Relaxed crystal structures

Hf23Ti8MoO64 (Cm), relaxed in r2SCAN:
{"group": "Cm", "cell": {"a": 14.741, "b": 13.658, "c": 12.363, "beta": 122.91}, "sites": [["Mo", "2a", 0.0008, 0, 0.0021], ["Hf", "2a", 0.5002, 0, 0], ["Hf", "4b", 0.2503, 0.2502, -0.0002], ["Hf", "2a", -0.0003, 0, 0.5], ["Hf", "2a", 0.5002, 0, 0.5], ["Hf", "4b", 0.2504, 0.2497, 0.5006], ["Hf", "4b", 0.0117, 0.1265, 0.2512], ["Hf", "4b", 0.5117, 0.1278, 0.2509], ["Hf", "4b", 0.2611, 0.3775, 0.2512], ["Hf", "4b", 0.7608, 0.3775, 0.2498], ["Hf", "4b", 0.0112, 0.1274, 0.7515], ["Hf", "4b", 0.5124, 0.127, 0.7522], ["Hf", "4b", 0.2631, 0.3776, 0.7523], ["Hf", "4b", 0.7619, 0.3777, 0.7516], ["Ti", "2a", 0.2377, 0, 0.4757], ["Ti", "2a", 0.7385, 0, 0.4781], ["Ti", "4b", 0.4876, 0.2498, 0.4765], ["Ti", "2a", 0.2354, 0, 0.9756], ["Ti", "2a", 0.7401, 0, 0.9765], ["Ti", "4b", 0.4892, 0.2525, 0.9783], ["O", "2a", 0.0859, 0, 0.4002], ["O", "2a", 0.5877, 0, 0.4042], ["O", "4b", 0.3369, 0.2501, 0.4032], ["O", "2a", 0.0835, 0, 0.9003], ["O", "2a", 0.5887, 0, 0.9037], ["O", "4b", 0.338, 0.2493, 0.9042], ["O", "2a", 0.1699, 0, 0.1559], ["O", "2a", 0.6701, 0, 0.1605], ["O", "4b", 0.4213, 0.251, 0.1596], ["O", "2a", 0.1701, 0, 0.6593], ["O", "2a", 0.6711, 0, 0.6601], ["O", "4b", 0.4207, 0.2493, 0.6611], ["O", "2a", 0.3229, 0, 0.4025], ["O", "2a", 0.8234, 0, 0.4046], ["O", "4b", 0.5737, 0.2505, 0.4041], ["O", "2a", 0.3228, 0, 0.9046], ["O", "2a", 0.8257, 0, 0.9012], ["O", "4b", 0.5744, 0.2488, 0.9051], ["O", "2a", 0.4713, 0, 0.1538], ["O", "2a", 0.9645, 0, 0.1469], ["O", "4b", 0.7202, 0.25, 0.1534], ["O", "2a", 0.4693, 0, 0.6529], ["O", "2a", 0.9701, 0, 0.6531], ["O", "4b", 0.7203, 0.25, 0.6538], ["O", "4b", 0.0341, 0.1406, 0.0873], ["O", "4b", 0.5313, 0.1455, 0.0844], ["O", "4b", 0.2795, 0.3944, 0.0834], ["O", "4b", 0.7809, 0.394, 0.0832], ["O", "4b", 0.0298, 0.1444, 0.5835], ["O", "4b", 0.5303, 0.1441, 0.5838], ["O", "4b", 0.2836, 0.3945, 0.5869], ["O", "4b", 0.7798, 0.3946, 0.5836], ["O", "4b", 0.176, 0.1385, 0.3401], ["O", "4b", 0.676, 0.1387, 0.3412], ["O", "4b", 0.425, 0.3895, 0.3391], ["O", "4b", 0.9254, 0.3887, 0.339], ["O", "4b", 0.1748, 0.139, 0.839], ["O", "4b", 0.6768, 0.1385, 0.8397], ["O", "4b", 0.429, 0.3858, 0.846], ["O", "4b", 0.9258, 0.3902, 0.8398]]}

PdHf24Ti7O64 (Cm), relaxed in r2SCAN:
{"group": "Cm", "cell": {"a": 12.374, "b": 13.614, "c": 14.857, "beta": 122.86}, "sites": [["Hf", "2a", 0, 0, 0], ["Hf", "2a", 0.4994, 0, -0.0062], ["Hf", "2a", -0.005, 0, 0.4955], ["Hf", "2a", 0.4996, 0, 0.5016], ["Hf", "4b", -0.0023, 0.2515, 0.2487], ["Hf", "4b", -0.0026, 0.2489, 0.747], ["Hf", "4b", 0.2489, 0.1274, 0.0052], ["Hf", "4b", 0.247, 0.1282, 0.5105], ["Hf", "4b", 0.2442, 0.3786, 0.2571], ["Hf", "4b", 0.2506, 0.3773, 0.7615], ["Hf", "4b", 0.7499, 0.1284, 0.0108], ["Hf", "4b", 0.7482, 0.1271, 0.5089], ["Hf", "4b", 0.7497, 0.3784, 0.2641], ["Hf", "4b", 0.7475, 0.3777, 0.7571], ["Pd", "2a", 0.449, 0, 0.2217], ["Ti", "2a", 0.4754, 0, 0.7351], ["Ti", "2a", 0.9738, 0, 0.236], ["Ti", "2a", 0.9699, 0, 0.7331], ["Ti", "4b", 0.4705, 0.2486, 0.4836], ["Ti", "4b", 0.4721, 0.2507, 0.9839], ["O", "2a", 0.4049, 0, 0.0744], ["O", "2a", 0.3994, 0, 0.5859], ["O", "2a", 0.9012, 0, 0.0865], ["O", "2a", 0.9012, 0, 0.5832], ["O", "4b", 0.3991, 0.2451, 0.3331], ["O", "4b", 0.4016, 0.2525, 0.8344], ["O", "2a", 0.1571, 0, 0.1705], ["O", "2a", 0.157, 0, 0.6661], ["O", "2a", 0.6589, 0, 0.1649], ["O", "2a", 0.659, 0, 0.6711], ["O", "4b", 0.1565, 0.2504, 0.4179], ["O", "4b", 0.1583, 0.2501, 0.9169], ["O", "2a", 0.4043, 0, 0.3333], ["O", "2a", 0.4015, 0, 0.8192], ["O", "2a", 0.9, 0, 0.3202], ["O", "2a", 0.9032, 0, 0.8236], ["O", "4b", 0.4014, 0.2518, 0.5718], ["O", "4b", 0.4006, 0.2473, 0.0719], ["O", "2a", 0.1498, 0, 0.4677], ["O", "2a", 0.1524, 0, 0.9692], ["O", "2a", 0.6522, 0, 0.4716], ["O", "2a", 0.653, 0, 0.9657], ["O", "4b", 0.151, 0.2499, 0.7178], ["O", "4b", 0.1505, 0.2489, 0.2181], ["O", "4b", 0.0823, 0.1453, 0.0274], ["O", "4b", 0.0783, 0.1449, 0.526], ["O", "4b", 0.076, 0.3935, 0.2738], ["O", "4b", 0.0813, 0.3936, 0.7774], ["O", "4b", 0.581, 0.1452, 0.0255], ["O", "4b", 0.5813, 0.1451, 0.5294], ["O", "4b", 0.5815, 0.3943, 0.2797], ["O", "4b", 0.5812, 0.3957, 0.7782], ["O", "4b", 0.3356, 0.1273, 0.172], ["O", "4b", 0.3363, 0.1414, 0.673], ["O", "4b", 0.334, 0.3882, 0.4206], ["O", "4b", 0.3389, 0.388, 0.9255], ["O", "4b", 0.8358, 0.1419, 0.1734], ["O", "4b", 0.8369, 0.1361, 0.6732], ["O", "4b", 0.8365, 0.3869, 0.4267], ["O", "4b", 0.8363, 0.3871, 0.9195]]}

Hf24Ti7OsO64 (Cm), relaxed in r2SCAN:
{"group": "Cm", "cell": {"a": 12.373, "b": 13.643, "c": 14.827, "beta": 122.78}, "sites": [["Hf", "2a", 0, 0, 0], ["Hf", "2a", 0.4999, 0, -0.0051], ["Hf", "2a", -0.0037, 0, 0.497], ["Hf", "2a", 0.5005, 0, 0.5028], ["Hf", "4b", -0.0015, 0.2501, 0.2493], ["Hf", "4b", -0.0021, 0.2494, 0.7479], ["Hf", "4b", 0.2483, 0.1284, 0.0068], ["Hf", "4b", 0.2479, 0.1282, 0.5108], ["Hf", "4b", 0.2455, 0.3782, 0.2589], ["Hf", "4b", 0.2508, 0.3772, 0.7619], ["Hf", "4b", 0.7506, 0.1279, 0.0117], ["Hf", "4b", 0.7498, 0.1271, 0.5107], ["Hf", "4b", 0.7494, 0.3779, 0.2635], ["Hf", "4b", 0.7485, 0.3776, 0.7588], ["Os", "2a", 0.453, 0, 0.2247], ["Ti", "2a", 0.4756, 0, 0.7359], ["Ti", "2a", 0.9739, 0, 0.2367], ["Ti", "2a", 0.9726, 0, 0.7352], ["Ti", "4b", 0.4724, 0.2488, 0.4849], ["Ti", "4b", 0.473, 0.2501, 0.985], ["O", "2a", 0.4069, 0, 0.0784], ["O", "2a", 0.4007, 0, 0.5865], ["O", "2a", 0.9018, 0, 0.0868], ["O", "2a", 0.9023, 0, 0.5852], ["O", "4b", 0.4002, 0.2465, 0.3346], ["O", "4b", 0.4018, 0.2516, 0.8352], ["O", "2a", 0.1579, 0, 0.1711], ["O", "2a", 0.1578, 0, 0.6681], ["O", "2a", 0.6607, 0, 0.1666], ["O", "2a", 0.6599, 0, 0.6714], ["O", "4b", 0.1577, 0.2508, 0.419], ["O", "4b", 0.1585, 0.2507, 0.918], ["O", "2a", 0.4066, 0, 0.3322], ["O", "2a", 0.4021, 0, 0.8206], ["O", "2a", 0.9014, 0, 0.322], ["O", "2a", 0.904, 0, 0.8241], ["O", "4b", 0.4023, 0.2512, 0.5726], ["O", "4b", 0.4012, 0.2484, 0.0723], ["O", "2a", 0.1514, 0, 0.4695], ["O", "2a", 0.1542, 0, 0.9705], ["O", "2a", 0.6533, 0, 0.4714], ["O", "2a", 0.653, 0, 0.9665], ["O", "4b", 0.1517, 0.2498, 0.7188], ["O", "4b", 0.1513, 0.2482, 0.2177], ["O", "4b", 0.0816, 0.1449, 0.027], ["O", "4b", 0.0796, 0.1448, 0.5272], ["O", "4b", 0.0763, 0.3917, 0.2716], ["O", "4b", 0.0814, 0.3938, 0.7777], ["O", "4b", 0.5817, 0.1448, 0.0268], ["O", "4b", 0.5822, 0.1446, 0.5303], ["O", "4b", 0.5825, 0.3947, 0.2808], ["O", "4b", 0.5822, 0.395, 0.7798], ["O", "4b", 0.3368, 0.1315, 0.1733], ["O", "4b", 0.3368, 0.1406, 0.6737], ["O", "4b", 0.3353, 0.3887, 0.4225], ["O", "4b", 0.3386, 0.3885, 0.9254], ["O", "4b", 0.837, 0.1406, 0.1744], ["O", "4b", 0.838, 0.1371, 0.6745], ["O", "4b", 0.8376, 0.3876, 0.4267], ["O", "4b", 0.8371, 0.3872, 0.9215]]}

BiHf17Ti6O48 (Cm), relaxed in r2SCAN:
{"group": "Cm", "cell": {"a": 12.424, "b": 13.721, "c": 19.8, "beta": 109.65}, "sites": [["Bi", "2a", -0.0002, 0, -0.0003], ["Bi", "2a", 0.5019, 0, 0.3366], ["Hf", "2a", -0.0006, 0, 0.3322], ["Hf", "2a", 0.0001, 0, 0.6666], ["Hf", "2a", 0.5005, 0, 0.0002], ["Hf", "2a", 0.4998, 0, 0.6673], ["Hf", "4b", 0.2497, 0.2497, 0.1668], ["Hf", "4b", 0.2508, 0.2477, 0.5007], ["Hf", "4b", 0.25, 0.25, 0.8328], ["Hf", "4b", 0.2618, 0.1282, 0.007], ["Hf", "4b", 0.2593, 0.1286, 0.3429], ["Hf", "4b", 0.2592, 0.1272, 0.6745], ["Hf", "4b", 0.7583, 0.1284, 0.0077], ["Hf", "4b", 0.7657, 0.1282, 0.3419], ["Hf", "4b", 0.7612, 0.128, 0.6745], ["Hf", "4b", 0.0111, 0.3771, 0.1737], ["Hf", "4b", 0.0109, 0.3758, 0.5107], ["Hf", "4b", 0.0093, 0.3777, 0.8402], ["Hf", "4b", 0.5098, 0.3757, 0.1745], ["Hf", "4b", 0.5109, 0.3779, 0.5082], ["Hf", "4b", 0.5102, 0.3766, 0.8388], ["Ti", "2a", 0.262, 0, 0.1586], ["Ti", "2a", 0.262, 0, 0.4926], ["Ti", "2a", 0.261, 0, 0.8254], ["Ti", "2a", 0.7606, 0, 0.1582], ["Ti", "2a", 0.7611, 0, 0.4948], ["Ti", "2a", 0.7581, 0, 0.8247], ["Ti", "4b", 0.5121, 0.2495, 0.3243], ["Ti", "4b", 0.5107, 0.2494, 0.6602], ["Ti", "4b", 0.5114, 0.2471, 0.9903], ["O", "2a", 0.1846, 0, 0.0558], ["O", "2a", 0.1801, 0, 0.3925], ["O", "2a", 0.1825, 0, 0.7257], ["O", "2a", 0.6841, 0, 0.0568], ["O", "2a", 0.7054, 0, 0.3954], ["O", "2a", 0.6843, 0, 0.7258], ["O", "4b", 0.4317, 0.2511, 0.2233], ["O", "4b", 0.4345, 0.2478, 0.5607], ["O", "4b", 0.4336, 0.2494, 0.8907], ["O", "2a", 0.0065, 0, 0.1131], ["O", "2a", 0.0068, 0, 0.447], ["O", "2a", 0.0108, 0, 0.7811], ["O", "2a", 0.5126, 0, 0.1122], ["O", "2a", 0.5195, 0, 0.458], ["O", "2a", 0.5127, 0, 0.7821], ["O", "4b", 0.2587, 0.2485, 0.2789], ["O", "4b", 0.2632, 0.2491, 0.6162], ["O", "4b", 0.2613, 0.2504, 0.9472], ["O", "2a", 0.4188, 0, 0.209], ["O", "2a", 0.4188, 0, 0.5533], ["O", "2a", 0.4192, 0, 0.8824], ["O", "2a", 0.919, 0, 0.2138], ["O", "2a", 0.9191, 0, 0.5495], ["O", "2a", 0.9204, 0, 0.8813], ["O", "4b", 0.6699, 0.2537, 0.3842], ["O", "4b", 0.6696, 0.2502, 0.7166], ["O", "4b", 0.6681, 0.2496, 0.0475], ["O", "2a", 0.3048, 0, 0.3109], ["O", "2a", 0.3181, 0, 0.6504], ["O", "2a", 0.317, 0, 0.9803], ["O", "2a", 0.814, 0, 0.3086], ["O", "2a", 0.8178, 0, 0.6482], ["O", "2a", 0.8137, 0, 0.9789], ["O", "4b", 0.5696, 0.2506, 0.484], ["O", "4b", 0.5677, 0.2493, 0.8141], ["O", "4b", 0.5647, 0.2499, 0.1449], ["O", "4b", 0.4462, 0.1439, 0.019], ["O", "4b", 0.442, 0.1555, 0.3582], ["O", "4b", 0.4489, 0.1436, 0.6895], ["O", "4b", 0.9451, 0.1453, 0.0186], ["O", "4b", 0.9466, 0.1423, 0.3514], ["O", "4b", 0.9488, 0.1439, 0.6894], ["O", "4b", 0.1955, 0.3935, 0.1839], ["O", "4b", 0.202, 0.3915, 0.5226], ["O", "4b", 0.1974, 0.3938, 0.8538], ["O", "4b", 0.6932, 0.3943, 0.1822], ["O", "4b", 0.6967, 0.3958, 0.5226], ["O", "4b", 0.6973, 0.3938, 0.8534], ["O", "4b", 0.3358, 0.1403, 0.1151], ["O", "4b", 0.3358, 0.1336, 0.4534], ["O", "4b", 0.3358, 0.1387, 0.7837], ["O", "4b", 0.8355, 0.1402, 0.1156], ["O", "4b", 0.8404, 0.1487, 0.4504], ["O", "4b", 0.8361, 0.1393, 0.7838], ["O", "4b", 0.09, 0.3768, 0.2824], ["O", "4b", 0.0878, 0.3892, 0.6191], ["O", "4b", 0.0846, 0.388, 0.9499], ["O", "4b", 0.586, 0.3888, 0.2824], ["O", "4b", 0.5853, 0.3894, 0.6179], ["O", "4b", 0.5868, 0.3871, 0.9486]]}

Bi2Hf35Ti11O96 (Cm), relaxed in r2SCAN:
{"group": "Cm", "cell": {"a": 12.443, "b": 13.742, "c": 19.788, "beta": 109.67}, "sites": [["Hf", "2a", 0, 0, 0], ["Bi", "2a", 0.4996, 0, 0.3344], ["Hf", "2a", -0.0006, 0, 0.3309], ["Hf", "2a", -0.0067, 0, 0.6628], ["Hf", "2a", 0.5047, 0, 0.0033], ["Hf", "2a", 0.4987, 0, 0.6668], ["Hf", "4b", 0.2497, 0.2495, 0.1655], ["Hf", "4b", 0.2496, 0.248, 0.499], ["Hf", "4b", 0.2504, 0.2548, 0.8335], ["Hf", "4b", 0.2599, 0.1282, 0.0047], ["Hf", "4b", 0.2585, 0.129, 0.3417], ["Hf", "4b", 0.2569, 0.1288, 0.6698], ["Hf", "4b", 0.7617, 0.1263, 0.0086], ["Hf", "4b", 0.7645, 0.128, 0.3401], ["Hf", "4b", 0.7589, 0.1278, 0.6735], ["Hf", "4b", 0.0099, 0.3763, 0.1729], ["Hf", "4b", 0.0094, 0.3758, 0.5093], ["Hf", "4b", 0.0138, 0.3767, 0.8412], ["Hf", "4b", 0.511, 0.3774, 0.1729], ["Hf", "4b", 0.5089, 0.3775, 0.506], ["Hf", "4b", 0.5086, 0.3767, 0.8411], ["Ti", "2a", 0.2601, 0, 0.1551], ["Ti", "2a", 0.261, 0, 0.4921], ["Bi", "2a", 0.2625, 0, 0.8238], ["Ti", "2a", 0.7617, 0, 0.1597], ["Ti", "2a", 0.7582, 0, 0.4926], ["Ti", "2a", 0.761, 0, 0.824], ["Ti", "4b", 0.5108, 0.2493, 0.3233], ["Ti", "4b", 0.5101, 0.2505, 0.659], ["Ti", "4b", 0.511, 0.2507, 0.9915], ["O", "2a", 0.1836, 0, 0.0548], ["O", "2a", 0.179, 0, 0.3924], ["O", "2a", 0.1745, 0, 0.7175], ["O", "2a", 0.6863, 0, 0.0581], ["O", "2a", 0.7044, 0, 0.3938], ["O", "2a", 0.6837, 0, 0.7249], ["O", "4b", 0.4313, 0.2494, 0.2228], ["O", "4b", 0.4331, 0.2476, 0.5596], ["O", "4b", 0.4329, 0.2486, 0.8896], ["O", "2a", 0.01, 0, 0.1119], ["O", "2a", 0.0077, 0, 0.4468], ["O", "2a", 0.0189, 0, 0.784], ["O", "2a", 0.5127, 0, 0.112], ["O", "2a", 0.5185, 0, 0.4573], ["O", "2a", 0.511, 0, 0.7816], ["O", "4b", 0.259, 0.2489, 0.2786], ["O", "4b", 0.2616, 0.2512, 0.6144], ["O", "4b", 0.2614, 0.2536, 0.9467], ["O", "2a", 0.4177, 0, 0.2074], ["O", "2a", 0.4179, 0, 0.5526], ["O", "2a", 0.4293, 0, 0.8859], ["O", "2a", 0.9201, 0, 0.2138], ["O", "2a", 0.9168, 0, 0.5479], ["O", "2a", 0.9183, 0, 0.8811], ["O", "4b", 0.6689, 0.2541, 0.3833], ["O", "4b", 0.6702, 0.2512, 0.7158], ["O", "4b", 0.6679, 0.249, 0.0473], ["O", "2a", 0.3049, 0, 0.3116], ["O", "2a", 0.3179, 0, 0.6505], ["O", "2a", 0.3163, 0, 0.9779], ["O", "2a", 0.8138, 0, 0.3074], ["O", "2a", 0.815, 0, 0.6471], ["O", "2a", 0.8162, 0, 0.9786], ["O", "4b", 0.5692, 0.2508, 0.4832], ["O", "4b", 0.5659, 0.2502, 0.8125], ["O", "4b", 0.5648, 0.2503, 0.1444], ["O", "4b", 0.4463, 0.1437, 0.017], ["O", "4b", 0.4419, 0.1555, 0.3582], ["O", "4b", 0.4468, 0.1447, 0.6875], ["O", "4b", 0.9466, 0.1438, 0.0193], ["O", "4b", 0.9469, 0.1419, 0.351], ["O", "4b", 0.9462, 0.1429, 0.6871], ["O", "4b", 0.1951, 0.3933, 0.1839], ["O", "4b", 0.2003, 0.3915, 0.5208], ["O", "4b", 0.1953, 0.3945, 0.8514], ["O", "4b", 0.6954, 0.3939, 0.1821], ["O", "4b", 0.6984, 0.3956, 0.5244], ["O", "4b", 0.6976, 0.3855, 0.8604], ["O", "4b", 0.336, 0.1416, 0.1129], ["O", "4b", 0.3345, 0.1335, 0.4526], ["O", "4b", 0.3336, 0.1332, 0.7827], ["O", "4b", 0.8366, 0.1392, 0.1165], ["O", "4b", 0.8392, 0.1487, 0.449], ["O", "4b", 0.8352, 0.1383, 0.7832], ["O", "4b", 0.0892, 0.3769, 0.2818], ["O", "4b", 0.0865, 0.389, 0.6181], ["O", "4b", 0.0883, 0.3897, 0.9494], ["O", "4b", 0.586, 0.389, 0.2813], ["O", "4b", 0.5828, 0.3878, 0.6157], ["O", "4b", 0.5834, 0.3874, 0.9496]]}

BiHf16Ti5O44 (P1), relaxed in r2SCAN:
{"group": "P1", "cell": {"a": 9.294, "b": 11.423, "c": 16.022, "alpha": 70.45, "beta": 75.02, "gamma": 67.04}, "sites": [["Bi", "1a", 0.3147, 0.1018, 0.9823], ["Bi", "1a", 0.996, 0.4832, 0.4942], ["Hf", "1a", -0.0046, -0.0009, -0.0006], ["Hf", "1a", 0.7263, 0.5469, 0.0912], ["Hf", "1a", 0.4534, 0.0916, 0.1825], ["Hf", "1a", 0.1844, 0.6403, 0.2688], ["Hf", "1a", 0.9059, 0.1858, 0.363], ["Hf", "1a", 0.6284, 0.7325, 0.4544], ["Hf", "1a", 0.373, 0.2652, 0.5478], ["Hf", "1a", 0.0949, 0.8158, 0.6361], ["Hf", "1a", 0.8179, 0.3595, 0.7326], ["Hf", "1a", 0.553, 0.9045, 0.8175], ["Hf", "1a", 0.2728, 0.4564, 0.9084], ["Hf", "1a", 0.0397, 0.6526, 0.078], ["Hf", "1a", 0.768, 0.1982, 0.1682], ["Hf", "1a", 0.4941, 0.7448, 0.2601], ["Hf", "1a", 0.2263, 0.2879, 0.3476], ["Hf", "1a", 0.9511, 0.8375, 0.4405], ["Hf", "1a", 0.6753, 0.3756, 0.5347], ["Hf", "1a", 0.4046, 0.9249, 0.6249], ["Hf", "1a", 0.1365, 0.468, 0.7113], ["Hf", "1a", 0.863, 0.0108, 0.8057], ["Hf", "1a", 0.5862, 0.5625, 0.8974], ["Hf", "1a", 0.9408, 0.3402, 0.9432], ["Hf", "1a", 0.6746, 0.8836, 0.0353], ["Hf", "1a", 0.3977, 0.4308, 0.1211], ["Hf", "1a", 0.1237, 0.9787, 0.214], ["Hf", "1a", 0.8518, 0.5216, 0.3006], ["Hf", "1a", 0.5808, 0.0664, 0.395], ["Hf", "1a", 0.3108, 0.6109, 0.4863], ["Hf", "1a", 0.0347, 0.1507, 0.5795], ["Hf", "1a", 0.7639, 0.7006, 0.6653], ["Hf", "1a", 0.494, 0.2455, 0.7607], ["Hf", "1a", 0.218, 0.7916, 0.8495], ["Ti", "1a", 0.8141, 0.8502, 0.2233], ["Ti", "1a", 0.5391, 0.3964, 0.311], ["Ti", "1a", 0.2664, 0.9449, 0.4032], ["Ti", "1a", 0.7301, 0.0269, 0.584], ["Ti", "1a", 0.4521, 0.5774, 0.6752], ["Ti", "1a", 0.1817, 0.1202, 0.7682], ["Ti", "1a", 0.9106, 0.6627, 0.8531], ["Ti", "1a", 0.6285, 0.2185, 0.9502], ["Ti", "1a", 0.3651, 0.7551, 0.0389], ["Ti", "1a", 0.0879, 0.305, 0.1306], ["O", "1a", 0.8824, 0.864, 0.0996], ["O", "1a", 0.6087, 0.4139, 0.1881], ["O", "1a", 0.3421, 0.9516, 0.2828], ["O", "1a", 0.0739, 0.5028, 0.3618], ["O", "1a", 0.7926, 0.0483, 0.4594], ["O", "1a", 0.5254, 0.5888, 0.551], ["O", "1a", 0.2492, 0.1355, 0.6427], ["O", "1a", 0.979, 0.6802, 0.7287], ["O", "1a", 0.7105, 0.2234, 0.8271], ["O", "1a", 0.4294, 0.7716, 0.9143], ["O", "1a", 0.1418, 0.331, 0.0052], ["O", "1a", 0.9633, 0.0524, 0.128], ["O", "1a", 0.6876, 0.5999, 0.2177], ["O", "1a", 0.4169, 0.141, 0.3092], ["O", "1a", 0.1391, 0.6812, 0.4059], ["O", "1a", 0.8723, 0.2337, 0.4912], ["O", "1a", 0.595, 0.7809, 0.5815], ["O", "1a", 0.3346, 0.3184, 0.6739], ["O", "1a", 0.0614, 0.8702, 0.759], ["O", "1a", 0.7789, 0.4136, 0.8556], ["O", "1a", 0.5376, 0.9388, 0.9407], ["O", "1a", 0.2315, 0.5086, 0.0355], ["O", "1a", 0.0808, 0.0052, 0.855], ["O", "1a", 0.8004, 0.5581, 0.9469], ["O", "1a", 0.545, 0.0962, 0.0414], ["O", "1a", 0.2578, 0.6458, 0.1298], ["O", "1a", 0.9776, 0.197, 0.2209], ["O", "1a", 0.7147, 0.7343, 0.3134], ["O", "1a", 0.4365, 0.2828, 0.4026], ["O", "1a", 0.1683, 0.8284, 0.4915], ["O", "1a", 0.888, 0.3645, 0.5911], ["O", "1a", 0.6248, 0.9184, 0.673], ["O", "1a", 0.3438, 0.4701, 0.7627], ["O", "1a", 0.0827, 0.1588, 0.9395], ["O", "1a", 0.8317, 0.7011, 0.0362], ["O", "1a", 0.554, 0.2473, 0.133], ["O", "1a", 0.2828, 0.7949, 0.2214], ["O", "1a", 0.0124, 0.3392, 0.311], ["O", "1a", 0.7407, 0.8844, 0.4006], ["O", "1a", 0.4693, 0.4272, 0.4911], ["O", "1a", 0.1996, 0.9735, 0.579], ["O", "1a", 0.9243, 0.5184, 0.6708], ["O", "1a", 0.6526, 0.065, 0.7629], ["O", "1a", 0.3804, 0.6087, 0.8536], ["O", "1a", 0.2232, 0.9177, 0.043], ["O", "1a", 0.9556, 0.474, 0.1341], ["O", "1a", 0.6882, 0.0188, 0.2227], ["O", "1a", 0.4121, 0.5662, 0.312], ["O", "1a", 0.1402, 0.1136, 0.4019], ["O", "1a", 0.8546, 0.6666, 0.5003], ["O", "1a", 0.6014, 0.1989, 0.5823], ["O", "1a", 0.3263, 0.7472, 0.674], ["O", "1a", 0.0544, 0.2918, 0.7604], ["O", "1a", 0.7932, 0.8347, 0.8443], ["O", "1a", 0.5027, 0.3868, 0.9559], ["O", "1a", 0.8021, 0.1884, 0.9962], ["O", "1a", 0.537, 0.7356, 0.0839], ["O", "1a", 0.2644, 0.2864, 0.1711], ["O", "1a", 0.9941, 0.8248, 0.2636], ["O", "1a", 0.7202, 0.3742, 0.3502], ["O", "1a", 0.4504, 0.9179, 0.4408], ["O", "1a", 0.1879, 0.4556, 0.5442], ["O", "1a", 0.9089, 0.007, 0.6222], ["O", "1a", 0.6349, 0.551, 0.7127], ["O", "1a", 0.3611, 0.0966, 0.8095], ["O", "1a", 0.0889, 0.6444, 0.891], ["O", "1a", 0.1221, 0.7921, 0.9792], ["O", "1a", 0.8471, 0.3438, 0.0728], ["O", "1a", 0.5801, 0.8861, 0.1663], ["O", "1a", 0.3133, 0.43, 0.2532], ["O", "1a", 0.0367, 0.9791, 0.345], ["O", "1a", 0.7757, 0.5158, 0.437], ["O", "1a", 0.4906, 0.0672, 0.5262], ["O", "1a", 0.2226, 0.6141, 0.6158], ["O", "1a", 0.9464, 0.1541, 0.7088], ["O", "1a", 0.6746, 0.7009, 0.797], ["O", "1a", 0.4117, 0.2629, 0.8871], ["O", "1a", 0.815, 0.987, 0.941], ["O", "1a", 0.5299, 0.5469, 0.0326], ["O", "1a", 0.2549, 0.0929, 0.1329], ["O", "1a", 0.9878, 0.6328, 0.2134], ["O", "1a", 0.7111, 0.1803, 0.3046], ["O", "1a", 0.4464, 0.7189, 0.3965], ["O", "1a", 0.1625, 0.2738, 0.4859], ["O", "1a", 0.8951, 0.8189, 0.5757], ["O", "1a", 0.6246, 0.3559, 0.6698], ["O", "1a", 0.3551, 0.9042, 0.7594], ["O", "1a", 0.0755, 0.4496, 0.8472]]}
